Relaxed structures from a DFT study of randomly placed interstitial H atoms in Co (P63/mmc); 12.0 per 100 lattice sites, begun with parallel moments

They can include metastable forms, forms that only their symmetry keeps from distorting, and reference structures, such as a clean host or a free molecule. Many lattices were held, and may come from another functional. Learned potentials proposed many of the starting structures, and made any amorphous part.

A periodic cell (192 Co and 23 H atoms, net moment 289.8 μB), relaxed in PBEsol with the lattice free:
215
Lattice="11.1222 2.1404 3.9778 4.9421 -0.0028 -11.929 -2.4732 12.8465 0.0022" pbc="T T T"
Co 4.913 1.398 -10.911
Co 7.437 1.399 -10.923
Co 6.168 3.568 -10.921
Co 4.937 5.75 -10.914
Co 6.167 7.84 -10.94
Co 3.703 7.852 -10.931
Co 4.914 9.969 -10.917
Co 3.702 12.125 -10.933
H 7.406 4.288 -9.946
Co 6.171 0.678 -8.963
Co 7.37 7.151 -8.966
Co 6.162 9.236 -8.962
Co 4.902 11.423 -8.965
Co 7.411 11.416 -8.963
Co 6.154 13.574 -8.966
Co 8.676 13.575 -8.959
Co 3.697 0.709 -8.941
Co 7.438 2.835 -8.94
Co 9.888 2.841 -8.943
Co 12.364 2.815 -8.922
Co 4.905 2.86 -8.947
Co 3.722 5.016 -8.907
Co 6.139 5.019 -8.919
Co 8.667 4.972 -8.947
Co 11.103 4.966 -8.917
Co 2.473 7.145 -8.931
Co 4.928 7.141 -8.937
Co 9.887 7.139 -8.935
Co 3.703 9.264 -8.943
Co 8.632 9.262 -8.909
Co 11.162 9.305 -8.92
Co 2.489 11.427 -8.924
Co 9.924 11.437 -8.926
H 6.162 2.136 -7.944
H 8.619 6.419 -7.946
H 6.164 10.69 -7.947
H 7.417 12.838 -7.938
Co 8.624 3.544 -6.962
Co 11.146 3.532 -6.969
Co 13.593 3.553 -6.951
Co 9.879 5.703 -6.956
Co 12.362 5.683 -6.989
Co 11.123 7.894 -6.963
Co 13.594 7.894 -6.967
Co 2.497 9.971 -6.974
Co 12.362 9.993 -6.952
Co 11.105 12.113 -6.978
Co 13.617 12.113 -6.978
Co 1.227 12.161 -6.972
Co 9.892 14.269 -6.951
Co 12.354 14.291 -6.977
Co 4.91 1.412 -6.931
Co 7.423 1.413 -6.927
Co 9.885 1.448 -6.932
Co 3.699 3.572 -6.943
Co 6.165 3.597 -6.922
Co 2.469 5.716 -6.944
Co 4.929 5.717 -6.942
Co 7.366 5.703 -6.923
Co 14.82 5.681 -6.948
Co 3.703 7.845 -6.949
Co 6.16 7.844 -6.943
Co 8.633 7.877 -6.924
Co 4.91 9.968 -6.928
Co 7.429 9.961 -6.925
Co 9.894 9.99 -6.949
Co 3.696 12.128 -6.949
Co 6.136 12.142 -6.914
Co 8.684 12.12 -6.928
H 1.238 10.703 -5.96
H 12.362 12.836 -5.958
H 9.877 4.269 -5.941
H 11.125 6.429 -5.944
H 13.591 6.429 -5.944
Co 3.707 0.714 -4.965
Co 6.176 0.71 -4.965
Co 12.366 2.846 -4.954
Co 2.474 2.854 -4.974
Co 4.941 2.855 -4.971
Co 7.402 2.856 -4.959
Co 1.24 4.999 -4.968
Co 3.703 4.995 -4.969
Co 6.161 4.998 -4.96
Co 2.481 7.131 -4.97
Co 4.937 7.135 -4.964
Co 7.396 7.139 -4.959
Co 8.649 9.246 -4.975
Co 1.268 9.257 -4.964
Co 3.712 9.269 -4.96
Co 6.165 9.265 -4.963
Co 11.126 9.281 -4.959
Co 4.924 11.408 -4.962
Co 7.384 11.398 -4.996
Co 9.913 11.42 -4.982
Co 6.139 13.575 -4.976
Co 8.675 13.579 -4.983
Co 9.882 2.826 -4.94
Co 8.605 5.005 -4.93
Co 11.139 4.973 -4.91
Co 13.595 4.956 -4.932
Co 9.857 7.157 -4.927
Co 12.357 7.171 -4.914
Co -0.027 11.44 -4.946
Co 2.494 11.433 -4.942
Co 12.36 11.381 -4.943
Co 11.096 13.571 -4.942
H 0.004 8.554 -3.966
H 8.648 10.696 -3.962
H 7.407 12.838 -3.974
Co 2.455 1.408 -3.013
Co 4.975 1.41 -3.013
Co 7.407 1.43 -2.982
Co 9.889 1.451 -2.958
Co 1.245 3.582 -3
Co 3.713 3.6 -3.018
Co 6.183 3.576 -2.991
Co 8.643 3.571 -2.984
Co 11.132 3.566 -2.974
Co 13.591 3.567 -2.972
Co 2.476 5.712 -2.996
Co 4.94 5.714 -2.988
Co 7.403 5.717 -2.984
Co 9.882 5.714 -2.972
Co 12.363 5.711 -2.966
Co 1.267 7.83 -2.964
Co 3.712 7.848 -2.986
Co 6.173 7.849 -2.987
Co 8.645 7.842 -2.97
Co 11.121 7.849 -2.967
Co -0.002 10.019 -2.96
Co 2.484 9.992 -2.98
Co 4.937 9.986 -2.984
Co 7.386 9.964 -2.952
Co 9.91 9.967 -2.951
Co 12.364 9.977 -2.977
Co 1.237 12.131 -2.983
Co 3.706 12.132 -2.985
Co 6.139 12.116 -2.954
Co 11.101 12.116 -2.992
Co 9.886 14.281 -2.972
Co 8.67 12.145 -2.933
H 3.717 2.137 -2.014
Co 1.234 0.676 -1.018
Co 3.719 0.686 -0.985
Co -0.022 2.845 -1.043
Co 9.918 2.839 -1.033
Co 2.48 2.886 -1.013
Co 4.971 2.868 -0.989
Co 7.388 2.864 -1.03
Co 12.368 2.851 -0.997
Co 1.26 5.029 -1.032
Co 3.713 5.005 -1.013
Co 6.174 4.998 -1.011
Co 8.626 5.022 -1.032
Co 11.153 5.017 -1.019
Co -0.002 7.144 -0.999
Co 2.476 7.137 -1.009
Co 4.944 7.138 -1.014
Co 7.417 7.145 -1.009
Co 9.886 7.145 -1
Co 1.239 9.244 -1.02
Co 11.126 9.243 -1.008
Co -1.24 9.274 -0.995
Co 3.715 9.271 -1.011
Co 6.183 9.282 -1.004
Co 8.646 9.273 -0.993
Co -0.026 11.431 -1.015
Co 2.499 11.43 -1.023
Co 4.944 11.418 -1
Co 7.411 11.414 -0.984
Co 9.857 11.426 -0.997
Co 6.176 13.524 -1.012
Co 3.71 13.557 -1
Co 8.656 13.555 -0.985
H 1.234 2.13 -0.008
H 8.655 2.129 -0.01
H -0.003 4.299 -0.013
H 9.895 4.293 -0.015
H 1.229 10.698 -0.013
Co 4.92 5.692 0.942
Co 7.439 5.73 0.942
Co 6.21 7.872 0.942
Co 4.975 10.011 0.943
Co 4.949 1.426 0.989
Co 7.396 1.403 1.007
Co 6.154 3.544 0.964
Co 3.739 3.556 0.966
Co 8.664 3.564 1.008
Co 11.158 3.554 1.007
Co 2.47 5.743 0.964
Co 9.893 5.753 0.999
Co 3.678 7.835 0.952
Co 8.658 7.864 0.984
Co 11.128 7.853 0.993
Co 2.468 9.952 0.98
Co 7.428 10.002 0.989
Co 9.863 9.975 1.02
Co 6.192 12.13 0.994
Co 8.65 12.131 1.004
Co 1.227 12.16 1.007
Co 3.716 12.165 0.966
Co 7.447 14.247 1.023
Co 9.886 14.27 0.996
H 7.414 4.278 1.983
H 6.186 6.422 1.977
H 4.949 8.569 1.973
H 3.72 10.703 1.973
Co 9.893 2.84 2.986
Co 8.678 5.002 3.001
Co 7.45 7.166 3.004
Co 9.865 7.167 2.956
Co 8.654 9.29 2.985
Co 7.425 11.42 2.984
Co 6.186 13.554 2.986
Co 8.654 13.553 2.984

A periodic cell (192 Co and 23 H atoms, net moment 291 μB), relaxed in PBEsol with the lattice free:
215
Lattice="1.2373 -2.1448 11.9358 -11.1213 -6.4208 0.001 6.1804 -10.7041 -3.9745" pbc="T T T"
Co -2.427 -15.722 -2.957
Co -1.245 -13.572 -2.958
Co 1.275 -13.58 -2.962
Co -3.692 -13.525 -2.951
Co 0.001 -11.392 -2.963
Co 2.475 -11.431 -2.979
Co 4.943 -11.447 -2.975
Co -4.931 -15.73 -2.936
Co 3.701 -9.303 -2.937
H 1.228 -6.402 -1.979
Co -3.673 -16.411 -1.009
Co -4.946 -14.262 -0.982
Co -2.489 -14.261 -1.006
Co 0.039 -14.267 -1.016
Co -3.712 -12.151 -1.004
Co 3.7 -12.182 -1.02
Co -6.183 -12.126 -0.981
Co -1.233 -12.129 -0.999
Co 1.234 -12.144 -0.998
Co -7.413 -10.017 -0.958
Co -4.969 -9.97 -1.006
Co -2.457 -9.969 -1.011
Co -0.009 -10.019 -1.01
Co 2.446 -9.987 -1.011
Co 4.944 -9.972 -1.02
Co 1.262 -7.855 -0.986
Co -6.149 -7.834 -0.962
Co -3.705 -7.839 -0.988
Co -1.271 -7.826 -1.009
Co 3.714 -7.836 -0.979
Co -2.474 -5.705 -0.992
Co -0.03 -5.677 -0.966
Co 2.497 -5.686 -0.959
Co 1.236 -3.571 -0.98
H -1.212 -14.998 -0.011
H -3.721 -10.696 0.01
H 3.705 -10.719 -0.003
H 6.188 -10.726 -0.001
H -0.013 -8.548 0.004
Co -4.941 -15.665 1.012
Co -2.479 -15.719 1.008
Co -3.74 -13.571 0.979
Co 1.251 -13.572 0.991
Co -6.186 -13.547 1.003
Co -1.199 -13.547 0.994
Co 2.468 -11.458 0.992
Co 4.942 -11.458 1.026
Co -7.419 -11.411 1.011
Co -4.984 -11.42 1.024
Co -2.449 -11.394 0.996
Co -0.017 -11.437 0.974
Co -8.65 -9.283 1.007
Co -6.185 -9.27 1.009
Co -1.271 -9.273 1.018
Co 1.258 -9.25 1.007
Co -3.718 -9.236 1.025
Co 3.702 -9.235 1.018
Co -9.875 -7.159 1.003
Co -7.408 -7.142 1.002
Co -4.942 -7.13 1.002
Co -2.481 -7.124 1
Co -0.004 -7.092 1.021
Co 2.48 -7.117 1.009
Co -6.162 -5.007 0.996
Co -3.701 -5.001 0.996
Co -1.241 -4.992 0.999
Co 1.236 -4.989 1.006
Co -2.468 -2.869 0.992
Co 0.002 -2.873 1
H -2.479 -12.843 1.992
H 1.235 -10.709 2.001
Co -3.702 -16.383 2.94
Co 6.203 -12.159 2.932
Co -1.192 -16.402 2.959
Co -4.961 -14.255 2.98
Co -2.467 -14.292 2.998
Co 0.015 -14.279 2.988
Co 2.466 -14.289 2.978
Co 1.234 -12.173 3.011
Co -6.192 -12.124 2.991
Co -3.748 -12.106 3.001
Co -1.216 -12.12 3.008
Co 3.671 -12.136 2.966
Co -7.412 -9.988 2.987
Co -4.954 -9.981 2.99
Co -2.491 -9.974 2.989
Co -0.034 -10.003 2.989
Co 2.494 -9.975 3.013
Co 4.911 -9.962 2.962
Co -8.635 -7.862 2.977
Co -6.171 -7.852 2.985
Co -3.711 -7.843 2.987
Co -1.27 -7.82 2.966
Co 1.265 -7.814 2.974
Co 3.705 -7.835 2.99
Co -7.395 -5.749 2.96
Co -4.928 -5.717 2.98
Co -2.474 -5.705 2.983
Co -0.001 -5.694 2.983
Co 2.472 -5.7 2.992
Co -3.703 -3.581 2.981
Co -1.237 -3.579 2.981
Co 1.241 -3.577 2.98
Co 0.011 -1.477 2.957
H -2.45 -17.137 3.962
H 4.937 -12.86 3.97
H 6.171 -10.71 3.966
H -0.002 -8.548 3.974
Co -3.739 -13.532 4.932
Co -2.503 -11.392 4.942
Co -3.693 -17.848 4.987
Co -4.983 -15.663 4.968
Co -2.42 -15.68 4.97
Co 0.026 -15.699 4.971
Co -1.192 -13.571 4.95
Co 1.244 -13.566 4.975
Co 3.673 -13.583 4.993
Co -6.195 -13.541 4.976
Co -7.42 -11.412 4.969
Co -4.964 -11.407 4.971
Co 0.034 -11.433 4.964
Co 2.463 -11.419 4.984
Co 4.903 -11.405 5.005
Co -8.644 -9.285 4.96
Co -6.184 -9.275 4.963
Co -3.722 -9.268 4.973
Co 1.262 -9.275 4.997
Co 3.694 -9.257 4.978
Co -1.273 -9.247 4.981
Co -9.848 -7.164 4.975
Co -7.401 -7.149 4.963
Co -4.936 -7.136 4.967
Co -2.479 -7.127 4.974
Co 0.001 -7.1 4.995
Co 2.474 -7.123 4.977
Co -6.135 -5.017 4.985
Co -3.7 -5.002 4.969
Co -1.24 -5.005 4.963
Co 1.241 -4.998 4.964
Co -2.475 -2.878 4.963
Co 0.005 -2.878 4.955
H -3.706 -14.966 5.97
H -2.469 -12.839 5.966
H -1.238 -10.703 5.974
Co -1.188 -16.408 6.948
Co 2.498 -14.274 6.946
Co 3.691 -12.174 6.947
Co -7.411 -9.999 6.946
Co -4.945 -10.017 6.936
Co 2.446 -9.975 6.945
Co 4.932 -9.957 6.936
Co -8.626 -7.889 6.926
Co -6.186 -7.84 6.928
Co -3.676 -7.835 6.939
Co 0.001 -5.744 6.938
Co -1.264 -3.598 6.911
Co 1.271 -3.572 6.926
Co -3.701 -16.406 6.963
Co -2.442 -14.273 7.012
Co -0.008 -14.265 6.95
Co -4.982 -14.24 6.994
Co 6.149 -12.174 6.976
Co -6.188 -12.13 6.961
Co -3.74 -12.11 6.995
Co -1.21 -12.14 7.014
Co 1.236 -12.135 6.965
Co -2.496 -9.966 6.993
Co 0.021 -9.97 6.992
Co -1.235 -7.84 6.972
Co 1.238 -7.84 6.966
Co 3.702 -7.831 6.961
Co -4.929 -5.71 6.954
Co -2.475 -5.72 6.958
Co 2.476 -5.71 6.954
H 0.003 -4.306 7.947
H -2.449 -17.137 7.965
H 1.251 -15.002 7.965
H 3.696 -10.712 7.959
H 6.179 -10.706 7.975
H -4.929 -8.569 7.951
Co -7.433 -11.438 8.931
Co -4.918 -11.437 8.939
Co -8.616 -9.307 8.924
Co 1.205 -9.282 8.938
Co 2.473 -7.107 8.932
Co -3.699 -5.006 8.948
Co -4.939 -15.656 8.996
Co -6.174 -13.551 8.96
Co -3.707 -13.553 8.968
Co -1.227 -13.556 8.967
Co -2.47 -11.412 8.965
Co -0.001 -11.414 8.959
Co 2.442 -11.441 8.971
Co -6.197 -9.267 8.952
Co -3.674 -9.288 8.98
Co -1.239 -9.271 8.96
Co 3.734 -9.249 8.961
Co -7.367 -7.146 8.966
Co -4.927 -7.113 8.971
Co -2.463 -7.142 8.957
Co -0.006 -7.143 8.957
Co -1.264 -5.032 8.977
Co 1.261 -5.027 8.972
Co -0.009 -2.882 8.971
H -6.174 -10.717 9.957
H 1.252 -2.172 9.958
Co -8.596 -7.887 10.946
Co -6.155 -7.857 10.946
Co -4.927 -5.748 10.919
Co -2.462 -5.727 10.94
Co -0.002 -5.72 10.947
Co -7.427 -9.997 10.975
Co -3.69 -7.855 10.951
Co -1.246 -3.594 10.953
Co 1.241 -3.62 10.977

A periodic cell (192 Co and 23 H atoms, net moment 289.8 μB), relaxed in PBEsol with the lattice free:
215
Lattice="-4.9412 8.5613 7.9481 -4.9417 -8.5616 7.948 9.8841 0.0004 7.9487" pbc="T T T"
Co -0.026 -1.411 3.006
Co -1.227 0.676 2.99
Co 1.245 0.715 2.975
Co -0.015 1.394 4.933
Co 2.506 1.409 4.938
Co -2.472 -2.853 4.973
Co -0.001 -2.852 4.979
Co -1.237 -0.725 4.963
Co 1.239 -0.721 4.966
Co 3.71 -0.713 4.968
Co -2.473 1.409 4.963
Co -1.235 3.535 4.959
H 1.252 2.125 5.948
Co -2.469 -1.468 6.926
Co 0.008 -1.436 6.948
Co 4.915 -1.408 6.93
Co -3.714 0.737 6.908
Co -1.219 0.714 6.921
Co 3.717 0.706 6.946
Co 6.178 0.716 6.939
Co -1.273 4.982 6.942
Co -2.505 -5.691 6.973
Co -3.71 -3.57 6.95
Co -1.24 -3.56 6.956
Co 1.24 -3.554 6.958
Co 2.478 -1.431 6.954
Co 1.251 0.671 6.958
Co -0.017 2.836 6.976
Co -2.486 2.851 6.955
Co 2.52 2.858 6.964
Co -3.722 4.993 6.959
H -2.474 -0.011 7.938
Co -4.911 -7.145 8.908
Co -2.477 -7.13 8.941
Co -3.705 -4.989 8.929
Co -1.269 -5.001 8.926
Co 1.268 -4.975 8.949
Co -4.934 -2.86 8.93
Co -2.477 -2.866 8.937
Co 0.002 -2.836 8.919
Co 2.472 -2.849 8.942
Co 4.902 -2.831 8.943
Co -1.235 -0.763 8.938
Co 1.272 -0.745 8.92
Co 3.705 -0.713 8.942
Co 8.651 -0.71 8.935
Co -2.511 1.447 8.943
Co 0.007 1.409 8.89
Co 2.511 1.41 8.918
Co 4.917 1.407 8.908
Co 7.417 1.396 8.886
Co -3.721 3.568 8.946
Co -1.275 3.58 8.915
Co 1.279 3.582 8.91
Co 3.713 3.572 8.93
Co -4.965 5.7 8.921
Co -2.486 5.685 8.948
Co -3.716 7.884 8.926
Co -3.709 -0.748 8.981
Co 6.175 -0.689 8.958
Co -4.956 1.456 8.968
Co 0.002 5.724 8.975
H -6.164 -6.428 9.912
H -0.001 -4.288 9.945
H 4.937 -4.283 9.947
H 0.005 -0.022 9.945
H -1.241 2.134 9.949
H 1.248 2.13 9.937
H 6.172 2.129 9.916
H -3.715 6.431 9.95
H 0.002 4.279 9.951
Co -1.233 -7.844 10.934
Co -4.902 -5.697 10.925
Co -2.463 -5.712 10.918
Co 2.475 -5.713 10.946
Co -3.698 -3.562 10.912
Co -1.261 -3.556 10.948
Co -6.141 -3.543 10.896
Co -4.939 -1.425 10.924
Co -2.475 -1.439 10.933
Co 2.481 -1.436 10.937
Co 4.933 -1.422 10.934
Co 7.413 -1.42 10.934
Co -6.18 0.714 10.93
Co -3.719 0.713 10.936
Co 3.708 0.699 10.929
Co 6.17 0.675 10.948
Co 4.906 2.829 10.922
Co 7.422 2.842 10.93
Co -4.941 2.855 10.935
Co 3.677 5.012 10.918
Co 0.003 7.151 10.949
Co 0.004 -5.737 10.958
Co 1.263 -3.556 10.957
Co 3.678 -3.558 10.957
Co 6.175 -3.539 10.976
Co 0.006 -1.463 10.959
Co -1.269 0.689 10.981
Co 1.273 0.687 10.977
Co -2.51 2.868 10.963
Co 0.001 2.858 11.004
Co 2.499 2.862 10.954
Co -6.155 5.009 10.956
Co -3.712 4.969 10.963
Co -1.261 5.017 10.976
Co 1.263 5.021 10.97
Co -2.451 7.156 10.961
H -7.407 -4.269 11.918
H 4.934 4.282 11.932
Co 0.007 -7.136 12.916
Co 2.472 -7.133 12.917
Co -3.664 -4.981 12.862
Co -1.22 -4.993 12.909
Co 1.243 -4.998 12.92
Co 3.703 -4.997 12.92
Co 6.168 -4.992 12.92
Co 0.005 -2.859 12.919
Co 2.473 -2.854 12.919
Co 4.938 -2.853 12.919
Co -7.416 -2.809 12.935
Co -4.93 -2.815 12.88
Co -2.455 -2.848 12.905
Co -6.178 -0.703 12.91
Co -3.698 -0.708 12.906
Co -1.234 -0.719 12.921
Co 1.244 -0.723 12.921
Co 3.703 -0.719 12.912
Co 6.174 -0.725 12.91
Co -7.444 1.414 12.894
Co -4.919 1.415 12.895
Co -2.473 1.429 12.922
Co 0.001 1.425 12.932
Co 2.475 1.425 12.923
Co 4.931 1.416 12.915
Co -6.179 3.601 12.902
Co -3.704 3.577 12.923
Co -1.239 3.574 12.933
Co 1.239 3.568 12.931
Co 3.676 3.555 12.946
Co -2.471 5.71 12.932
Co -0.002 5.711 12.928
Co 2.468 5.716 12.927
Co 4.929 5.747 12.948
Co 1.236 7.854 12.917
Co 6.173 3.537 12.963
H -4.926 -4.276 13.892
H -6.185 2.142 13.903
Co 3.71 -7.847 14.891
Co 0.006 -5.709 14.89
Co 2.474 -5.707 14.885
Co 4.94 -5.704 14.892
Co -3.657 -3.574 14.891
Co -1.221 -3.574 14.893
Co 1.243 -3.572 14.89
Co 3.71 -3.57 14.892
Co 0.003 -1.457 14.878
Co 4.933 -1.463 14.873
Co -7.447 -1.401 14.881
Co -4.941 -1.385 14.862
Co -2.443 -1.412 14.876
Co 2.476 -1.432 14.892
Co -8.657 0.718 14.898
Co -6.189 0.695 14.924
Co -3.7 0.691 14.883
Co -1.257 0.728 14.883
Co 1.26 0.732 14.883
Co 3.68 0.725 14.882
Co 2.473 2.85 14.906
Co -4.943 2.889 14.904
Co -2.443 2.871 14.888
Co 0 2.855 14.904
Co 4.935 2.855 14.909
Co -1.243 4.995 14.903
Co 1.235 4.968 14.88
Co 3.706 4.996 14.905
Co 4.937 7.144 14.903
Co 2.496 7.158 14.88
H -6.184 -2.126 15.895
H -3.701 -2.129 15.896
H 0 -0.004 15.886
H 4.936 -0.007 15.89
H -3.707 2.135 15.901
H 1.233 6.423 15.885
Co 1.233 -4.972 16.842
Co 3.719 -4.963 16.848
Co -2.434 -2.856 16.91
Co -0.023 -2.869 16.859
Co 2.503 -2.862 16.853
Co -6.183 -0.671 16.922
Co -3.7 -0.679 16.929
Co -1.261 -0.717 16.919
Co 1.263 -0.692 16.886
Co 3.689 -0.727 16.908
Co -4.964 1.411 16.918
Co -2.448 1.418 16.925
Co -0.003 1.449 16.912
Co 2.471 1.426 16.895
Co 1.236 3.532 16.858
Co -1.255 3.556 16.877
Co 3.73 3.555 16.875
Co 2.503 5.734 16.889
H 1.237 -2.132 17.871
H 2.47 4.279 17.89
Co 1.233 -3.561 18.854
Co -2.472 -1.417 18.891
Co -0.029 -1.401 18.899
Co 2.499 -1.399 18.894
Co -3.702 0.715 18.891
Co -1.24 0.717 18.89
Co 1.233 0.72 18.883
Co -0.008 2.82 18.909
Co 2.474 2.82 18.901
Co -1.237 -0.704 20.869
Co 1.227 -0.7 20.866
Co -0.004 1.429 20.866

A periodic cell (192 Co atoms, net moment 300.1 μB), relaxed in PBEsol with the lattice free:
192
Lattice="11.0281 2.1203 3.9602 4.8969 0.0003 -11.8682 -2.4541 12.744 -0.0026" pbc="T T T"
Co 4.897 1.416 -10.879
Co 7.347 1.416 -10.878
Co 6.122 3.54 -10.879
Co 4.896 5.664 -10.88
Co 3.67 7.788 -10.881
Co 6.12 7.788 -10.88
Co 4.895 9.912 -10.881
Co 3.669 12.036 -10.881
Co 3.672 0.708 -8.901
Co 6.123 0.707 -8.9
Co 4.897 2.831 -8.901
Co 7.348 2.831 -8.9
Co 9.798 2.83 -8.899
Co 12.249 2.829 -8.898
Co 3.671 4.956 -8.902
Co 6.122 4.955 -8.901
Co 8.572 4.954 -8.9
Co 11.023 4.954 -8.899
Co 2.445 7.08 -8.903
Co 4.896 7.079 -8.902
Co 7.346 7.079 -8.901
Co 9.797 7.078 -8.9
Co 3.67 9.203 -8.903
Co 6.121 9.203 -8.902
Co 8.571 9.202 -8.901
Co 11.022 9.201 -8.9
Co 2.444 11.328 -8.903
Co 4.895 11.327 -8.902
Co 7.345 11.326 -8.901
Co 9.796 11.326 -8.901
Co 8.57 13.45 -8.901
Co 6.119 13.451 -8.902
Co 4.898 1.416 -6.923
Co 7.349 1.415 -6.922
Co 9.799 1.415 -6.921
Co 3.672 3.54 -6.923
Co 6.123 3.539 -6.922
Co 8.573 3.539 -6.922
Co 11.024 3.538 -6.921
Co 13.475 3.537 -6.92
Co 2.447 5.664 -6.924
Co 4.897 5.664 -6.923
Co 7.348 5.663 -6.923
Co 9.798 5.662 -6.922
Co 12.249 5.662 -6.92
Co 14.699 5.661 -6.92
Co 3.671 7.788 -6.924
Co 6.122 7.787 -6.923
Co 8.572 7.786 -6.922
Co 11.023 7.786 -6.921
Co 13.473 7.785 -6.92
Co 2.445 9.912 -6.925
Co 4.896 9.911 -6.924
Co 7.346 9.911 -6.923
Co 9.797 9.91 -6.922
Co 12.247 9.909 -6.922
Co 1.22 12.036 -6.926
Co 3.67 12.036 -6.925
Co 6.121 12.035 -6.924
Co 8.571 12.034 -6.923
Co 11.022 12.034 -6.922
Co 13.472 12.033 -6.921
Co 9.796 14.158 -6.923
Co 12.246 14.157 -6.922
Co 3.674 0.707 -4.945
Co 6.124 0.707 -4.944
Co 2.448 2.832 -4.945
Co 4.898 2.831 -4.944
Co 7.349 2.83 -4.943
Co 9.799 2.83 -4.942
Co 12.25 2.829 -4.942
Co 1.222 4.956 -4.946
Co 3.673 4.955 -4.945
Co 6.123 4.954 -4.944
Co 8.574 4.954 -4.943
Co 11.024 4.953 -4.942
Co 13.475 4.952 -4.941
Co 2.447 7.079 -4.946
Co 4.897 7.079 -4.945
Co 7.348 7.078 -4.944
Co 9.798 7.077 -4.943
Co 12.249 7.076 -4.942
Co 1.221 9.204 -4.947
Co 3.671 9.203 -4.946
Co 6.122 9.202 -4.945
Co 8.572 9.202 -4.944
Co 11.023 9.201 -4.943
Co -0.005 11.328 -4.948
Co 2.445 11.327 -4.947
Co 4.896 11.327 -4.946
Co 7.347 11.326 -4.945
Co 9.797 11.325 -4.944
Co 12.248 11.324 -4.943
Co 8.571 13.449 -4.945
Co 11.022 13.449 -4.944
Co 6.121 13.45 -4.946
Co 2.449 1.416 -2.967
Co 4.9 1.415 -2.966
Co 7.35 1.415 -2.965
Co 1.223 3.54 -2.968
Co 3.674 3.54 -2.967
Co 6.124 3.539 -2.966
Co 8.575 3.538 -2.965
Co 11.025 3.537 -2.964
Co 13.476 3.537 -2.963
Co 2.448 5.664 -2.967
Co 4.898 5.663 -2.967
Co 7.349 5.662 -2.966
Co 9.799 5.662 -2.965
Co 12.25 5.661 -2.964
Co 1.222 7.788 -2.968
Co 3.673 7.787 -2.967
Co 6.123 7.787 -2.966
Co 8.574 7.786 -2.966
Co 11.024 7.785 -2.965
Co -0.004 9.912 -2.969
Co 2.447 9.912 -2.968
Co 4.897 9.911 -2.967
Co 7.348 9.91 -2.966
Co 9.798 9.909 -2.966
Co 12.249 9.909 -2.965
Co 1.221 12.036 -2.969
Co 3.671 12.035 -2.968
Co 6.122 12.034 -2.967
Co 8.572 12.034 -2.966
Co 11.023 12.033 -2.966
Co 7.347 14.158 -2.967
Co 9.797 14.157 -2.966
Co 1.225 0.707 -0.989
Co 3.675 0.707 -0.988
Co -0.001 2.832 -0.989
Co 2.45 2.831 -0.988
Co 4.9 2.83 -0.988
Co 7.35 2.83 -0.987
Co 9.801 2.829 -0.986
Co 12.252 2.828 -0.985
Co 1.224 4.955 -0.989
Co 3.674 4.955 -0.988
Co 6.125 4.954 -0.987
Co 8.575 4.953 -0.987
Co 11.026 4.953 -0.986
Co -0.002 7.079 -0.99
Co 2.448 7.079 -0.989
Co 4.899 7.078 -0.988
Co 7.349 7.077 -0.987
Co 9.8 7.076 -0.987
Co -1.228 9.204 -0.991
Co 1.222 9.203 -0.99
Co 3.673 9.202 -0.989
Co 6.123 9.202 -0.988
Co 8.574 9.201 -0.987
Co 11.024 9.2 -0.987
Co -0.003 11.327 -0.991
Co 2.447 11.327 -0.99
Co 4.897 11.326 -0.989
Co 7.348 11.325 -0.988
Co 9.799 11.325 -0.987
Co 6.122 13.449 -0.989
Co 8.573 13.449 -0.988
Co 3.672 13.45 -0.99
Co 4.901 1.415 0.991
Co 7.352 1.414 0.991
Co 3.675 3.539 0.99
Co 6.126 3.538 0.991
Co 8.576 3.538 0.992
Co 11.027 3.537 0.992
Co 2.449 5.663 0.989
Co 4.9 5.663 0.99
Co 7.35 5.662 0.991
Co 9.801 5.661 0.992
Co 3.674 7.787 0.989
Co 6.124 7.786 0.99
Co 8.575 7.785 0.991
Co 11.026 7.784 0.992
Co 2.448 9.911 0.988
Co 4.899 9.91 0.989
Co 7.349 9.91 0.99
Co 9.8 9.909 0.991
Co 1.223 12.035 0.988
Co 3.673 12.035 0.989
Co 6.123 12.034 0.99
Co 8.574 12.033 0.99
Co 7.348 14.157 0.99
Co 9.799 14.156 0.99
Co 9.802 2.828 2.971
Co 8.576 4.953 2.97
Co 7.351 7.077 2.969
Co 9.801 7.076 2.97
Co 8.575 9.2 2.969
Co 7.349 11.325 2.969
Co 6.124 13.449 2.968
Co 8.574 13.448 2.969
